Relaxed point defects in Ag5InGa24Se40 (P1)

Each is one defect in a periodic cell, named by the atoms that it adds and removes. Nearby atoms may have rearranged, and its site needn't be the most stable one. Unless it was free, the lattice is the bulk crystal's, which may come from another functional.

Se in place of one Ag atom (Ag9Ga48In2Se81, charge +2, atomic moments summing to 0.7 μB), relaxed in r2SCAN+rVV10:
140
Lattice="1.2173 11.1789 -0.0015 3.1764 -0.3556 11.8121 22.1906 -5.23 -11.8002" pbc="T T T"
Se 20.756 -0.787 -10.719
Se 21.342 4.719 -10.734
Ga 21.826 -2.288 -9.278
Ga 22.478 3.169 -9.243
Se 17.73 -0.486 -8.812
Se 18.364 5.089 -8.827
Se 20.031 -3.634 -8.214
Se 20.61 1.935 -8.203
Ga 16.735 6.617 -7.758
Se 23.11 -0.92 -7.667
Ga 16.115 1.024 -7.741
Se 23.697 4.648 -7.673
Ga 18.536 -2.001 -7.131
Ga 19.141 3.586 -7.118
Se 14.571 -0.219 -6.458
Ga 21.521 0.478 -6.483
Se 15.198 5.363 -6.475
Ga 22.131 6.079 -6.491
Se 16.693 -3.165 -6.07
Se 17.298 2.426 -6.056
In 24.673 2.959 -5.901
Ga 12.895 1.289 -5.656
Ga 13.521 6.872 -5.667
Se 19.777 -0.798 -5.366
Se 20.385 4.805 -5.37
Se 22.056 -3.83 -4.762
Se 11.132 -0.049 -4.763
Se 22.658 1.733 -4.756
Se 11.754 5.542 -4.769
Ga 18.261 0.923 -4.397
Ga 18.863 6.52 -4.397
Se 13.608 -2.883 -4.067
Se 14.211 2.713 -4.068
Ag 9.633 1.709 -3.534
Ag 10.25 7.291 -3.532
Se 16.458 -0.42 -3.448
Se 17.067 5.164 -3.45
Ga 23.766 0.221 -3.108
Ga 24.36 5.839 -3.117
Se 18.961 -3.293 -2.986
Ga 12.006 -1.349 -3.002
Se 19.58 2.285 -2.981
Ga 12.615 4.246 -2.999
Se 22.555 4.473 -2.452
Se 22.003 -1.175 -2.386
Ga 14.994 1.207 -2.36
Ga 15.608 6.795 -2.357
Se 7.647 0.489 -2.328
Se 8.253 6.08 -2.332
Se 24.477 -3.922 -1.751
Se 25.109 1.703 -1.848
Ga 17.452 -1.922 -1.738
Se 11.058 2.984 -1.733
Ga 18.063 3.662 -1.738
Se 11.672 8.569 -1.731
Se 13.152 0.037 -1.303
Se 13.764 5.628 -1.3
Ag 20.404 0.54 -1.199
Ag 20.984 6.154 -1.194
Ga 8.78 -1.112 -0.938
Ga 9.384 4.481 -0.939
Ga 23.441 3.037 -0.762
Se 15.642 -3.185 -0.644
Ga 22.869 -2.518 -0.575
Se 16.249 2.4 -0.649
Se 4.639 1.013 -0.509
Se 5.238 6.624 -0.533
Ag 25.952 0.024 -0.052
Se 18.47 -0.694 0.012
Se 7.611 3.144 -0.03
Se 19.069 4.892 0.014
Se 8.221 8.737 -0.025
Ga 14.158 -1.473 0.335
Ga 14.77 4.114 0.334
Se 1.44 10.849 0.399
Ga 3.143 2.547 0.549
Se 21.25 -3.82 0.576
Se 21.904 1.804 0.554
Se 10.068 0.316 0.676
Se 10.67 5.907 0.68
Ga 3.698 7.952 0.709
Ag 5.562 -0.698 1.249
Ag 6.196 4.925 1.218
Se 12.947 2.781 1.297
Se 13.556 8.368 1.298
Ga 19.615 -2.294 1.402
Ga 20.224 3.295 1.391
Ga 8.504 1.867 1.736
Ga 9.104 7.456 1.742
Se 15.449 -0.115 1.778
Se 16.06 5.472 1.778
Se 1.894 6.823 1.838
Se 1.421 1.415 1.937
Se 17.837 -3.61 2.297
Se 18.457 1.976 2.297
Ga 10.891 -1.184 2.377
Se 4.115 3.792 2.369
Ga 11.498 4.405 2.376
Se 4.701 9.358 2.386
Se 6.907 0.651 3.046
Ga 13.952 1.269 3.003
Ga 14.563 6.858 3.002
Se 7.509 6.239 3.056
Se 9.63 3.254 3.437
Se 10.24 8.846 3.436
Ag 16.345 -1.854 3.54
Ag 16.951 3.726 3.535
Ga 5.292 2.238 3.721
Ga 5.882 7.814 3.741
Se 12.115 0.023 4.098
Se 12.723 5.616 4.094
Se 3.477 0.867 4.736
Se 14.961 2.522 4.739
Se 15.575 8.109 4.739
Se 4.064 6.439 4.755
Ga 10.645 1.735 5.064
Ga 11.252 7.326 5.061
Se 6.522 3.569 5.444
Se 7.134 9.151 5.433
In 1.886 2.608 5.882
Se 8.807 0.408 6.034
Se 9.422 5.996 6.036
Ga 4.398 -0.48 6.522
Se 11.954 3.091 6.491
Ga 5 5.108 6.548
Se 12.55 8.677 6.504
Ga 7.37 2.016 7.147
Ga 7.971 7.595 7.135
Ga 9.85 -1.108 7.726
Se 3.249 3.886 7.719
Ga 10.465 4.468 7.722
Se 3.856 9.517 7.699
Se 5.473 0.865 8.225
Se 6.113 6.444 8.243
Se 8.644 3.217 8.811
Se 9.219 8.818 8.818
Ga 6.54 -0.678 9.841
Ga 7.129 4.841 9.886
Se 5.316 3.503 10.634
Se 5.963 9.025 10.671

Se in place of one Ga atom (Ag10Ga47In2Se81, charge +1), loosely relaxed in r2SCAN+rVV10:
140
Lattice="1.2173 11.1789 -0.0015 3.1764 -0.3556 11.8121 22.1906 -5.23 -11.8002" pbc="T T T"
Ag 22.184 -5.219 -11.783
Se 20.766 -0.816 -10.711
Se 21.414 4.876 -10.498
Ga 21.906 -2.359 -9.338
Ga 22.552 3.223 -9.231
Se 17.743 -0.495 -8.825
Se 18.345 5.098 -8.802
Se 20.053 -3.632 -8.218
Se 20.661 1.96 -8.202
Se 23.119 -0.924 -7.698
Ga 16.141 1.006 -7.734
Ga 16.727 6.622 -7.739
Se 23.773 4.661 -7.637
Ga 18.576 -2.008 -7.14
Ga 19.175 3.575 -7.122
Se 14.578 -0.222 -6.46
Ga 21.547 0.464 -6.509
Se 15.187 5.37 -6.461
Ga 22.171 6.083 -6.513
Se 16.716 -3.16 -6.07
Se 17.319 2.423 -6.061
Ga 12.902 1.286 -5.658
Ga 13.507 6.875 -5.659
Se 19.794 -0.79 -5.369
Se 20.407 4.819 -5.383
Se 22.062 -3.802 -4.793
Se 11.136 -0.045 -4.766
Se 22.684 1.715 -4.771
Se 11.742 5.543 -4.765
Ga 18.273 0.918 -4.403
Ga 18.881 6.52 -4.401
Se 13.61 -2.879 -4.069
Se 14.218 2.713 -4.067
Ag 9.622 1.706 -3.534
Ag 10.231 7.294 -3.532
Se 16.466 -0.419 -3.445
Se 17.079 5.171 -3.444
Ga 23.767 0.17 -3.156
Ga 24.38 5.871 -3.157
Se 18.969 -3.287 -2.982
Ga 12 -1.35 -3.005
Se 19.58 2.293 -2.986
Ga 12.606 4.239 -3.003
Se 22.516 4.493 -2.605
Se 21.986 -1.157 -2.39
Ga 14.998 1.207 -2.36
Ga 15.608 6.797 -2.36
Se 7.643 0.485 -2.327
Se 8.251 6.075 -2.327
Se 25.166 1.624 -1.879
Se 24.489 -3.921 -1.793
Ga 17.455 -1.924 -1.735
Se 11.056 2.981 -1.733
Ga 18.064 3.658 -1.737
Se 11.668 8.571 -1.735
Se 13.156 0.035 -1.305
Se 13.767 5.624 -1.307
Ag 20.373 0.531 -1.217
Ag 21.033 6.132 -1.227
Ga 8.77 -1.111 -0.934
Ga 9.377 4.479 -0.934
Se 15.638 -3.181 -0.645
Ga 22.917 -2.517 -0.617
Se 16.246 2.408 -0.645
Se 23.527 3.142 -0.603
Se 4.608 1.035 -0.515
Se 5.209 6.625 -0.516
Se 18.464 -0.702 0.024
Se 7.609 3.145 -0.023
Se 19.093 4.899 0.001
Se 8.218 8.734 -0.025
Ga 14.15 -1.473 0.342
Ga 14.758 4.117 0.343
Se 21.272 -3.811 0.542
Se 21.837 1.76 0.581
Ga 3.052 2.459 0.636
Ga 3.654 8.058 0.629
Se 10.063 0.313 0.684
Se 10.67 5.904 0.685
Ag 5.548 -0.675 1.215
Ag 6.16 4.919 1.214
Se 12.94 2.782 1.307
Se 13.55 8.371 1.307
Ga 19.628 -2.317 1.39
Ga 20.195 3.333 1.445
Ga 8.483 1.858 1.742
Ga 9.088 7.449 1.743
Se 15.444 -0.116 1.784
Se 16.056 5.473 1.782
Se 1.924 6.854 1.836
Se 1.333 1.262 1.861
Se 17.842 -3.615 2.303
Se 18.458 1.959 2.306
Ga 10.873 -1.185 2.391
Se 4.111 3.775 2.379
Ga 11.481 4.405 2.389
Se 4.714 9.362 2.378
Se 6.902 0.632 3.048
Ga 13.939 1.263 3.01
Ga 14.551 6.853 3.01
Se 7.507 6.224 3.052
Se 9.623 3.245 3.443
Se 10.23 8.835 3.441
Ag 16.344 -1.862 3.54
Ag 16.957 3.726 3.537
Ga 5.279 2.224 3.715
Ga 5.881 7.813 3.718
Se 12.105 0.026 4.106
Se 12.712 5.617 4.104
Se 3.477 0.835 4.732
Se 14.967 2.519 4.736
Se 4.078 6.429 4.74
Se 15.569 8.109 4.74
Ga 10.624 1.732 5.085
Ga 11.229 7.322 5.086
Se 6.523 3.542 5.44
Se 7.121 9.13 5.448
In 1.907 2.608 5.838
In 2.525 8.181 5.906
Se 8.799 0.4 6.049
Se 9.402 5.992 6.051
Ga 4.41 -0.476 6.539
Se 11.934 3.095 6.502
Ga 5.016 5.098 6.53
Se 12.54 8.682 6.505
Ga 7.354 2.005 7.168
Ga 7.956 7.598 7.174
Ga 9.821 -1.129 7.744
Se 3.268 3.865 7.692
Ga 10.433 4.464 7.74
Se 3.861 9.513 7.717
Se 5.49 0.842 8.244
Se 6.091 6.413 8.244
Se 8.622 3.218 8.828
Se 9.222 8.811 8.835
Ga 6.479 -0.746 9.935
Ga 7.094 4.829 9.937
Se 5.303 3.465 10.674
Se 5.9 9.073 10.679
Ag 3.78 5.24 11.782

Se in place of one In atom (Ag10Ga48InSe81, charge +1), relaxed in r2SCAN+rVV10:
140
Lattice="1.2173 11.1789 -0.0015 3.1764 -0.3556 11.8121 22.1906 -5.23 -11.8002" pbc="T T T"
Se 20.778 -0.815 -10.717
Se 21.393 4.791 -10.68
Ga 21.877 -2.36 -9.317
Ga 22.503 3.206 -9.343
Se 17.754 -0.494 -8.817
Se 18.352 5.095 -8.816
Se 20.028 -3.63 -8.217
Se 20.658 1.958 -8.209
Ga 16.138 1.014 -7.75
Ga 16.739 6.606 -7.752
Se 23.098 -0.934 -7.663
Se 23.738 4.7 -7.695
Ga 18.556 -2.005 -7.127
Ga 19.171 3.583 -7.136
Se 14.585 -0.22 -6.464
Ga 21.532 0.489 -6.497
Se 15.19 5.37 -6.462
Ga 22.137 6.1 -6.499
Se 16.706 -3.167 -6.065
Se 17.322 2.42 -6.067
In 24.07 -2.618 -5.898
Ga 12.907 1.283 -5.666
Ga 13.512 6.875 -5.667
Se 19.801 -0.798 -5.356
Se 20.41 4.799 -5.374
Se 11.14 -0.045 -4.762
Se 11.749 5.544 -4.762
Se 22.065 -3.862 -4.75
Se 22.662 1.776 -4.74
Ga 18.277 0.916 -4.409
Ga 18.889 6.515 -4.41
Se 13.608 -2.884 -4.068
Se 14.218 2.71 -4.072
Ag 9.624 1.703 -3.53
Se 17.091 5.164 -3.453
Ag 10.238 7.294 -3.531
Se 16.474 -0.421 -3.446
Ga 24.341 5.826 -3.06
Se 18.979 -3.301 -2.984
Ga 12.01 -1.348 -3.001
Ga 23.812 0.252 -3.049
Se 19.61 2.261 -2.991
Ga 12.616 4.237 -3.003
Se 22.017 -1.137 -2.427
Ga 15.007 1.206 -2.364
Se 22.587 4.419 -2.382
Ga 15.62 6.79 -2.364
Se 7.635 0.489 -2.326
Se 8.249 6.079 -2.328
Se 24.513 -3.902 -1.828
Se 25.132 1.731 -1.783
Ga 18.105 3.665 -1.75
Ga 17.475 -1.925 -1.735
Se 11.057 2.982 -1.732
Se 11.669 8.574 -1.733
Se 13.163 0.037 -1.304
Se 13.776 5.62 -1.307
Ag 20.418 0.526 -1.185
Ag 21.009 6.134 -1.201
Ga 8.771 -1.109 -0.939
Ga 9.379 4.481 -0.938
Se 15.651 -3.188 -0.652
Se 16.273 2.403 -0.665
Ga 22.922 -2.504 -0.632
Ga 23.522 3.09 -0.588
Se 4.605 1.05 -0.482
Se 5.202 6.629 -0.54
Se 18.474 -0.698 0.02
Se 7.608 3.15 -0.02
Se 19.087 4.886 0.015
Se 8.22 8.736 -0.022
Ga 14.165 -1.479 0.333
Ga 14.788 4.11 0.329
Se 21.284 -3.798 0.53
Se 21.894 1.78 0.564
Ga 3.631 8.048 0.594
Se 10.055 0.316 0.684
Ga 3.035 2.469 0.664
Se 10.669 5.904 0.684
Ag 5.556 -0.682 1.223
Ag 6.142 4.92 1.193
Se 12.958 2.784 1.297
Se 13.556 8.374 1.304
Ga 19.642 -2.304 1.389
Ga 20.246 3.279 1.396
Ga 8.483 1.864 1.747
Ga 9.095 7.45 1.745
Se 15.45 -0.119 1.781
Se 16.065 5.472 1.781
Se 1.942 6.845 1.844
Se 1.317 1.257 1.895
Se 17.859 -3.612 2.299
Se 18.462 1.976 2.307
Se 4.697 9.367 2.346
Ga 10.88 -1.184 2.384
Se 4.113 3.794 2.425
Ga 11.499 4.402 2.38
Ga 13.952 1.265 3.005
Se 7.495 6.221 3.039
Ga 14.561 6.854 3.004
Se 6.896 0.636 3.052
Se 9.629 3.254 3.437
Se 10.234 8.837 3.441
Ag 16.355 -1.865 3.538
Ag 16.959 3.726 3.541
Ga 5.28 2.221 3.747
Ga 5.872 7.821 3.681
Se 12.111 0.025 4.1
Se 12.72 5.616 4.099
Se 14.961 2.52 4.74
Se 4.069 6.373 4.694
Se 15.572 8.113 4.736
Se 3.464 0.851 4.761
Ga 10.631 1.731 5.072
Ga 11.242 7.321 5.079
Se 6.536 3.541 5.444
Se 7.11 9.12 5.431
Se 2.499 8.214 5.868
Se 8.804 0.4 6.041
Se 9.412 5.993 6.047
Ga 4.421 -0.481 6.537
Se 11.935 3.088 6.501
Ga 5.025 5.094 6.535
Se 12.55 8.681 6.502
Ga 7.366 1.999 7.17
Ga 7.962 7.592 7.166
Ga 9.832 -1.126 7.734
Se 3.26 3.92 7.706
Ga 10.441 4.462 7.738
Se 3.87 9.468 7.726
Se 6.101 6.417 8.238
Se 5.485 0.853 8.251
Se 8.629 3.211 8.832
Se 9.217 8.832 8.821
Ga 6.487 -0.722 9.936
Ga 7.089 4.814 9.928
Se 5.892 9.099 10.637
Se 5.291 3.463 10.692
Ag 3.179 -0.308 11.809
Ag 3.782 5.264 11.789

Ag in place of one Se atom (Ag11Ga48In2Se79, charge +1), loosely relaxed in r2SCAN+rVV10:
140
Lattice="1.2173 11.1789 -0.0015 3.1764 -0.3556 11.8121 22.1906 -5.23 -11.8002" pbc="T T T"
Se 20.815 -0.819 -10.661
Se 21.439 4.784 -10.662
Ga 21.938 -2.354 -9.275
Ga 22.539 3.22 -9.288
Se 17.758 -0.497 -8.807
Se 18.36 5.1 -8.793
Se 20.086 -3.641 -8.179
Se 20.678 1.955 -8.174
Ga 16.156 1.025 -7.748
Ga 16.742 6.612 -7.74
Se 23.16 -0.941 -7.622
Se 23.749 4.648 -7.63
Ga 18.588 -2.01 -7.125
Ga 19.186 3.585 -7.111
Se 14.578 -0.196 -6.469
Ga 21.574 0.49 -6.464
Se 15.169 5.369 -6.467
Ga 22.176 6.07 -6.458
Se 16.718 -3.161 -6.062
Se 17.318 2.429 -6.052
In 24.691 2.96 -5.862
In 24.07 -2.605 -5.822
Ga 12.895 1.304 -5.7
Ga 13.482 6.865 -5.689
Se 19.807 -0.787 -5.35
Se 20.407 4.804 -5.34
Se 11.132 -0.053 -4.822
Se 11.689 5.548 -4.775
Se 22.08 -3.867 -4.699
Se 22.693 1.727 -4.708
Ga 18.278 0.925 -4.394
Ga 18.878 6.517 -4.393
Se 13.572 -2.883 -4.09
Se 14.099 2.739 -4.027
Ag 9.76 1.847 -3.71
Ag 10.216 7.318 -3.545
Se 16.452 -0.404 -3.441
Se 17.065 5.169 -3.439
Se 18.956 -3.3 -2.956
Ga 11.997 -1.325 -3.029
Ga 23.792 0.249 -3.006
Se 19.579 2.277 -2.954
Ga 12.474 4.264 -2.951
Ga 24.412 5.826 -3.023
Se 7.83 0.467 -2.461
Ga 14.987 1.226 -2.37
Se 22.634 4.433 -2.359
Se 8.196 6.082 -2.387
Ga 15.578 6.789 -2.381
Se 22.025 -1.161 -2.348
Se 25.152 1.713 -1.757
Se 11.662 8.58 -1.753
Se 24.546 -3.916 -1.732
Ga 17.453 -1.913 -1.725
Se 10.855 3.014 -1.67
Ga 18.084 3.674 -1.724
Se 13.118 0.07 -1.325
Se 13.717 5.636 -1.3
Ag 20.419 0.539 -1.165
Ag 21.028 6.136 -1.185
Ga 8.805 -1.107 -0.9
Ag 7.049 2.458 -0.872
Ga 9.04 4.423 -0.854
Se 15.595 -3.169 -0.666
Se 16.235 2.418 -0.652
Ga 22.944 -2.517 -0.564
Ga 23.554 3.095 -0.566
Se 4.653 0.999 -0.406
Se 5.318 6.474 -0.338
Se 8.208 8.768 -0.055
Se 18.459 -0.695 0.032
Se 19.078 4.901 0.032
Ag 0.643 5.604 0.01
Ag 0.095 0.015 0.065
Ga 14.115 -1.457 0.301
Ga 14.753 4.126 0.317
Se 21.286 -3.806 0.582
Se 9.951 0.44 0.639
Se 21.906 1.795 0.581
Se 10.54 5.87 0.605
Ga 3.117 2.549 0.692
Ga 3.728 7.987 0.732
Ag 6.789 4.429 0.93
Se 12.917 2.806 1.272
Se 13.479 8.431 1.268
Ga 19.637 -2.303 1.399
Ag 5.582 -0.74 1.354
Ga 20.256 3.295 1.401
Ga 8.212 2.118 1.507
Ga 9.08 7.479 1.722
Se 15.412 -0.124 1.767
Se 16.024 5.503 1.76
Se 1.442 1.323 1.911
Se 1.966 6.824 1.906
Se 4.474 3.842 2.247
Se 17.847 -3.601 2.32
Ga 10.805 -1.093 2.326
Se 18.469 1.987 2.311
Ga 11.437 4.427 2.325
Se 4.739 9.333 2.468
Se 7.486 6.176 2.932
Se 6.951 0.726 3.02
Ga 13.932 1.29 2.97
Ga 14.521 6.905 2.956
Se 9.552 3.289 3.327
Se 10.19 8.88 3.407
Ag 16.336 -1.852 3.544
Ag 16.951 3.751 3.506
Ga 5.289 2.234 3.793
Ga 5.872 7.731 3.763
Se 12.668 5.661 4.027
Se 12.059 0.06 4.053
Se 14.943 2.539 4.705
Se 15.534 8.113 4.721
Se 3.481 0.89 4.782
Se 4.082 6.392 4.821
Ga 10.548 1.753 4.956
Ga 11.215 7.359 5.025
Se 6.542 3.555 5.524
Se 7.133 9.103 5.451
Se 8.758 0.412 6.019
Se 9.37 6.028 5.981
Se 11.87 3.124 6.369
Se 12.517 8.697 6.489
Ga 4.406 -0.495 6.551
Ga 5.015 5.098 6.636
Ga 7.336 1.971 7.206
Ga 7.969 7.603 7.192
Ga 10.419 4.51 7.635
Ga 9.77 -1.108 7.686
Se 3.895 9.491 7.74
Se 3.274 3.895 7.797
Se 5.515 0.793 8.298
Se 6.147 6.433 8.323
Se 8.657 3.25 8.819
Se 9.28 8.794 8.858
Ga 6.547 -0.776 9.961
Ga 7.134 4.866 10.01
Se 5.359 3.468 10.693
Se 6.018 9.031 10.77

Ag in place of one Se atom (Ag11Ga48In2Se79, charge -1), relaxed in r2SCAN+rVV10:
140
Lattice="1.2173 11.1789 -0.0015 3.1764 -0.3556 11.8121 22.1906 -5.23 -11.8002" pbc="T T T"
Ag 22.847 0.555 -11.642
Se 20.777 -0.797 -10.767
Ga 21.791 -2.337 -9.302
Ga 22.394 3.723 -9.141
Se 17.735 -0.45 -8.834
Se 18.32 5.089 -8.832
Se 19.98 -3.593 -8.264
Se 20.689 2.053 -8.231
Ga 16.129 1.036 -7.765
Ga 16.76 6.634 -7.769
Se 23.089 -0.947 -7.7
Ga 18.577 -1.978 -7.161
Ga 19.144 3.572 -7.141
Ga 22.292 5.68 -7.061
Se 14.568 -0.212 -6.479
Ga 21.586 0.564 -6.52
Se 15.186 5.401 -6.481
Se 16.726 -3.153 -6.084
Se 17.284 2.431 -6.071
In 23.983 -2.627 -5.879
Ga 12.903 1.285 -5.672
Ga 13.51 6.884 -5.674
Se 20.466 4.777 -5.499
Se 19.811 -0.744 -5.421
Se 22.069 -4.176 -5.068
Se 11.135 -0.04 -4.755
Se 22.749 1.748 -4.812
Se 11.745 5.55 -4.762
Ga 19 6.496 -4.506
Ga 18.3 0.933 -4.441
Se 13.606 -2.872 -4.081
Se 14.209 2.711 -4.073
Se 16.486 -0.413 -3.471
Ag 9.62 1.7 -3.511
Se 17.143 5.189 -3.498
Ag 10.227 7.276 -3.506
Ga 24.404 5.751 -3.187
Ga 23.743 0.251 -3.15
Se 19.027 -3.301 -3.035
Ga 12.013 -1.348 -3.001
Se 19.605 2.291 -3.014
Ga 12.621 4.247 -3.003
Se 21.982 -1.199 -2.505
Se 22.577 4.421 -2.467
Ga 15.029 1.199 -2.378
Ga 15.665 6.785 -2.407
Se 7.643 0.47 -2.308
Se 8.239 6.068 -2.296
Se 24.447 -3.893 -1.887
Ga 17.522 -1.936 -1.79
Se 25.078 1.655 -1.785
Ga 18.118 3.679 -1.782
Se 11.058 3 -1.727
Se 11.67 8.578 -1.728
Se 13.173 0.037 -1.31
Ag 20.442 0.502 -1.261
Se 13.803 5.631 -1.328
Ag 21.037 6.122 -1.237
Ga 8.771 -1.115 -0.908
Ga 9.372 4.479 -0.902
Se 15.664 -3.175 -0.688
Ga 22.898 -2.494 -0.678
Se 16.268 2.425 -0.682
Ga 23.479 3.078 -0.674
Se 4.6 1.034 -0.468
Se 5.164 6.61 -0.407
Ag 25.29 -5.558 -0.076
Se 18.453 -0.671 -0.028
Se 7.612 3.14 0.016
Se 19.073 4.907 -0.008
Se 8.224 8.727 0.002
Ga 14.182 -1.482 0.32
Ga 14.79 4.116 0.319
Se 21.238 -3.754 0.507
Se 21.854 1.777 0.523
Se 10.066 0.311 0.704
Ga 3.044 2.424 0.721
Se 10.675 5.904 0.702
Ga 3.591 8.049 0.73
Se 24.401 4.549 0.984
Ag 5.595 -0.649 1.239
Se 12.955 2.793 1.299
Ag 6.135 4.877 1.286
Se 13.563 8.377 1.302
Ga 19.63 -2.256 1.365
Ga 20.232 3.287 1.362
Se 15.453 -0.113 1.772
Ga 8.481 1.847 1.78
Se 16.061 5.48 1.779
Ga 9.085 7.439 1.776
Se 1.219 1.234 1.866
Se 1.77 7.178 2.049
Se 17.853 -3.584 2.291
Se 18.435 1.992 2.291
Ga 10.888 -1.191 2.401
Ga 11.493 4.398 2.397
Se 4.79 9.346 2.42
Se 4.112 3.711 2.462
Ga 13.951 1.264 2.998
Ga 14.555 6.852 3.003
Se 6.929 0.612 3.1
Se 7.515 6.226 3.078
Ag 16.34 -1.865 3.535
Se 9.64 3.238 3.463
Ag 16.954 3.736 3.547
Se 10.248 8.828 3.46
Ag 2.382 10.228 3.653
Ga 5.287 2.179 3.818
Ga 5.848 7.745 3.859
Se 12.117 0.029 4.111
Se 12.717 5.615 4.111
Se 14.947 2.522 4.739
Se 15.552 8.118 4.736
Se 4.114 6.369 4.809
Se 3.487 0.835 4.859
Ga 10.63 1.72 5.113
Ga 11.227 7.305 5.11
Se 6.558 3.496 5.509
Se 7.117 9.122 5.526
In 2.526 8.468 5.708
Se 8.817 0.383 6.088
Se 9.399 5.986 6.086
Se 11.92 3.097 6.538
Se 12.541 8.667 6.527
Ga 5.006 5.062 6.567
Ga 4.355 -0.53 6.683
Ga 7.359 1.969 7.23
Ga 7.924 7.567 7.233
Se 3.237 3.867 7.714
Ga 9.811 -1.16 7.775
Ga 10.399 4.45 7.782
Se 3.959 9.393 7.887
Se 5.515 0.833 8.324
Se 6.094 6.363 8.307
Se 8.616 3.2 8.896
Se 9.225 8.784 8.879
Ga 6.473 -0.768 9.994
Ga 7.067 4.81 10.024
Se 5.915 9.054 10.749
Se 5.253 3.524 10.849

Ag in place of one Se atom (Ag11Ga48In2Se79, charge -3), relaxed in r2SCAN+rVV10:
140
Lattice="1.2173 11.1789 -0.0015 3.1764 -0.3556 11.8121 22.1906 -5.23 -11.8002" pbc="T T T"
Se 20.747 -0.777 -10.688
Ga 22.87 3.49 -9.371
Ga 21.767 -2.336 -9.237
Se 17.712 -0.441 -8.855
Se 18.351 5.087 -8.832
Se 20.82 2.063 -8.225
Se 20.047 -3.617 -8.109
Ga 16.167 1.076 -7.773
Ga 16.797 6.614 -7.757
Se 23.086 -0.932 -7.659
Ga 18.579 -1.988 -7.198
Ga 19.297 3.587 -7.159
Ga 22.596 5.806 -6.694
Se 14.59 -0.175 -6.483
Ga 21.537 0.547 -6.502
Se 15.196 5.386 -6.473
In 24.484 3.316 -6.15
Se 16.696 -3.134 -6.09
Se 17.352 2.47 -6.111
In 23.993 -2.577 -5.829
Ga 12.918 1.297 -5.674
Ga 13.534 6.876 -5.679
Se 20.439 4.854 -5.45
Se 19.761 -0.767 -5.406
Se 11.146 -0.028 -4.757
Se 11.759 5.554 -4.759
Se 22.08 -3.84 -4.707
Se 22.643 1.698 -4.75
Ga 18.307 0.954 -4.468
Ga 18.942 6.485 -4.506
Se 13.596 -2.873 -4.063
Se 14.215 2.721 -4.066
Se 16.481 -0.387 -3.461
Ag 9.611 1.707 -3.529
Se 17.073 5.191 -3.452
Ag 10.247 7.297 -3.525
Ga 23.707 0.251 -3.124
Ga 24.451 5.881 -3.1
Se 18.962 -3.312 -3.005
Ga 12.015 -1.337 -2.997
Se 19.571 2.292 -2.982
Ga 12.623 4.246 -2.996
Se 22.61 4.48 -2.511
Se 21.973 -1.172 -2.362
Ga 15.03 1.207 -2.368
Ga 15.625 6.78 -2.368
Se 7.643 0.473 -2.323
Se 8.282 6.057 -2.333
Ga 17.502 -1.921 -1.775
Se 25.053 1.699 -1.845
Ga 18.101 3.695 -1.766
Se 24.527 -3.861 -1.729
Se 11.061 2.981 -1.735
Se 11.665 8.593 -1.726
Se 13.161 0.051 -1.301
Se 13.745 5.639 -1.294
Ag 20.367 0.518 -1.217
Ag 21.054 6.121 -1.23
Ga 8.754 -1.11 -0.91
Ga 9.381 4.469 -0.916
Se 15.638 -3.17 -0.668
Se 16.245 2.428 -0.658
Ga 23.455 3.115 -0.702
Ga 22.914 -2.495 -0.584
Se 4.605 1.026 -0.47
Se 5.281 6.601 -0.539
Ag 25.903 -0.019 -0.128
Se 18.413 -0.697 0.018
Se 7.616 3.139 -0.001
Se 19.064 4.92 0.002
Ag 26.49 5.531 0.002
Se 8.215 8.735 0.004
Ga 14.177 -1.476 0.319
Ga 14.767 4.114 0.322
Se 21.833 1.786 0.508
Se 21.25 -3.803 0.566
Se 10.05 0.314 0.709
Ga 3.027 2.457 0.685
Se 10.667 5.9 0.7
Ga 3.641 7.916 0.665
Se 24.442 4.361 1.029
Ag 6.122 4.899 1.243
Ag 5.519 -0.682 1.26
Se 12.943 2.789 1.318
Se 13.557 8.391 1.312
Ga 19.633 -2.29 1.378
Ga 20.251 3.304 1.366
Se 1.947 6.674 1.719
Se 15.444 -0.119 1.789
Se 1.23 1.302 1.836
Ga 8.45 1.847 1.779
Se 16.044 5.478 1.778
Ga 9.061 7.43 1.772
Se 17.845 -3.605 2.317
Se 18.434 2.022 2.295
Ga 10.869 -1.19 2.405
Se 4.108 3.756 2.424
Ga 11.475 4.397 2.403
Se 4.75 9.267 2.407
Ga 13.949 1.262 3.011
Ga 14.554 6.858 3.007
Se 6.888 0.626 3.085
Se 7.515 6.2 3.069
Se 9.621 3.238 3.462
Se 10.23 8.83 3.455
Ag 2.3 10.271 3.498
Ag 16.367 -1.861 3.555
Ag 16.956 3.747 3.554
Ga 5.234 2.205 3.799
Ga 5.812 7.704 3.858
Se 12.109 0.026 4.108
Se 12.71 5.625 4.106
Se 14.944 2.53 4.744
Se 15.561 8.115 4.741
Se 3.436 0.855 4.834
Se 4.067 6.391 4.827
Ga 10.619 1.718 5.104
Ga 11.219 7.315 5.106
Se 6.525 3.506 5.499
Se 7.102 9.122 5.485
Se 8.816 0.38 6.063
Se 9.402 6 6.076
Se 11.928 3.098 6.507
Se 12.541 8.675 6.515
Ga 4.325 -0.527 6.64
Ga 4.971 5.093 6.561
Ga 7.335 1.972 7.201
Ga 7.912 7.599 7.207
Ga 9.798 -1.153 7.759
Se 3.254 3.89 7.755
Ga 10.405 4.448 7.754
Se 3.911 9.479 7.851
Se 5.515 0.804 8.281
Se 6.11 6.384 8.283
Se 8.64 3.19 8.843
Se 9.226 8.797 8.855
Ga 6.458 -0.764 10.001
Ga 7.098 4.817 9.974
Se 5.331 3.421 10.664
Se 5.939 9.027 10.756
